Relaxed point defects in ZnS2 (Pa-3)

Each is one defect in a periodic cell, named by the atoms that it adds and removes. Nearby atoms may have rearranged, and its site needn't be the most stable one. Unless it was free, the lattice is the bulk crystal's, which may come from another functional.

One interstitial H atom (HS32Zn16, charge +1), loosely relaxed in r2SCAN:
49
Lattice="5.9491 -5.9491 -5.9491 5.9491 5.9491 -5.9491 5.9491 -5.9491 5.9491" pbc="T T T"
S 9.546 -2.335 -8.468
S 11.289 0.599 -8.311
S 8.323 -5.321 -6.497
S 14.265 -5.335 -6.529
S 6.576 -2.379 -6.516
S 12.484 -2.373 -6.539
S 8.323 0.587 -6.531
S 6.541 3.583 -6.525
Zn 9.124 -3.032 -6.314
Zn 11.898 -5.947 -5.945
Zn 17.816 -5.935 -5.928
Zn 14.871 -2.976 -5.912
Zn 11.889 -0.001 -5.944
Zn 8.917 2.972 -5.922
S 11.279 -3.561 -5.355
S 9.496 -0.643 -5.362
S 9.521 -6.53 -5.332
S 15.452 -6.525 -5.338
S 5.391 -3.564 -5.31
S 5.35 2.378 -5.349
H 8.112 -2.665 -4.442
S 6.56 -6.518 -3.554
S 12.48 -6.541 -3.561
S 14.247 -3.554 -3.562
S 8.325 2.359 -3.562
S 6.512 -0.591 -3.549
S 8.27 -3.499 -3.407
Zn 11.919 -8.925 -2.97
Zn 14.84 -5.889 -2.972
Zn 8.902 0.04 -2.957
Zn 5.985 2.967 -2.984
Zn 8.959 -6.18 -2.927
Zn 11.904 -2.96 -2.938
Zn 5.781 -2.921 -2.889
S 11.272 -5.351 -2.385
S 3.5 -2.342 -2.352
S 5.325 0.609 -2.369
S 9.539 -8.403 -2.341
S 9.542 -2.316 -2.317
S 8.324 -5.36 -0.625
S 6.52 -2.37 -0.573
Zn 11.896 -5.947 -0.001
Zn 8.91 -2.961 0.034
S 9.519 -6.547 0.57
S 5.336 -3.573 0.611
S 8.312 -3.582 2.348
S 6.54 -6.536 2.385
Zn 8.912 -5.931 2.964
S 5.354 -5.346 3.583

One interstitial H atom (HS32Zn16, charge -1), relaxed in r2SCAN:
49
Lattice="5.9491 -5.9491 -5.9491 5.9491 5.9491 -5.9491 5.9491 -5.9491 5.9491" pbc="T T T"
S 12.422 -0.698 -9.517
Zn 8.917 0.042 -8.907
S 9.504 -2.387 -8.323
S 11.295 0.557 -8.325
S 14.255 -5.34 -6.51
S 12.481 -2.381 -6.538
S 8.329 0.583 -6.543
S 6.629 3.553 -6.478
Zn 8.93 -2.988 -5.958
Zn 14.83 -2.957 -5.962
Zn 11.894 0 -5.953
S 9.511 -0.624 -5.359
S 15.45 -6.48 -5.28
S 11.297 -3.569 -5.338
S 5.392 2.359 -5.341
H 7.3 -4.577 -4.598
S 8.085 -3.8 -3.81
S 12.481 -6.541 -3.569
S 14.227 -3.546 -3.557
S 6.567 -0.606 -3.569
S 8.346 2.325 -3.544
Zn 11.941 -8.897 -2.986
Zn 8.91 -5.94 -2.97
Zn 5.943 -2.969 -2.984
Zn 5.938 2.934 -2.961
Zn 11.802 -2.873 -2.908
Zn 8.995 -0.11 -2.886
S 9.505 -8.31 -2.403
S 11.278 -5.343 -2.394
S 3.581 -2.395 -2.392
S 5.363 0.583 -2.389
S 9.687 -2.22 -2.22
S 2.382 0.527 -0.703
S 12.451 -8.32 -0.606
S 8.328 -5.325 -0.599
S 6.545 -2.386 -0.622
Zn 9.021 -2.899 -0.105
Zn 11.819 -0.079 -0.082
Zn 11.898 -5.952 -0.006
Zn 2.996 -2.981 0.04
Zn 5.946 -0.004 -0.001
S 11.193 -9.515 0.512
S 3.576 -0.6 0.548
S 9.513 -6.535 0.576
S 5.354 -3.568 0.579
S 8.349 -3.549 2.325
S 6.563 -6.506 2.359
Zn 8.942 -5.957 2.93
S 5.423 -5.269 3.549

One interstitial H atom (HS32Zn16, atomic moments summing to 0.7 μB), loosely relaxed in r2SCAN:
49
Lattice="5.9491 -5.9491 -5.9491 5.9491 5.9491 -5.9491 5.9491 -5.9491 5.9491" pbc="T T T"
S 12.441 -0.634 -9.502
S 9.541 -2.342 -8.47
S 11.254 0.554 -8.295
S 8.322 -5.322 -6.525
S 14.254 -5.314 -6.506
S 6.557 -2.373 -6.53
S 12.462 -2.375 -6.538
S 8.32 0.585 -6.527
S 6.605 3.589 -6.472
Zn 9.073 -2.995 -6.316
Zn 11.9 -5.949 -5.946
Zn 17.812 -5.932 -5.921
Zn 14.843 -2.95 -5.942
Zn 11.89 0.003 -5.941
S 9.489 -0.653 -5.36
S 9.523 -6.515 -5.346
S 15.445 -6.473 -5.289
S 11.258 -3.555 -5.342
S 5.382 2.375 -5.341
H 8.321 -2.914 -4.407
S 12.473 -6.53 -3.557
S 14.222 -3.527 -3.556
S 6.531 -0.597 -3.558
S 8.347 2.335 -3.549
S 8.044 -3.747 -3.423
Zn 11.921 -8.907 -2.97
Zn 8.924 -6.063 -2.978
Zn 14.825 -5.863 -2.971
Zn 5.821 -2.958 -2.964
Zn 5.991 2.946 -2.99
Zn 11.848 -2.901 -2.892
Zn 8.937 -0.047 -2.898
S 9.515 -8.348 -2.363
S 11.266 -5.338 -2.381
S 3.535 -2.352 -2.37
S 5.338 0.602 -2.376
S 9.683 -2.196 -2.196
S 8.322 -5.347 -0.605
S 6.509 -2.366 -0.588
Zn 8.96 -2.923 -0.053
Zn 11.896 -5.943 -0.002
Zn 2.978 -2.975 0.038
S 11.266 -9.506 0.571
S 9.518 -6.538 0.583
S 5.329 -3.559 0.609
S 8.326 -3.565 2.305
S 6.557 -6.501 2.385
Zn 8.92 -5.924 2.962
S 5.399 -5.289 3.586
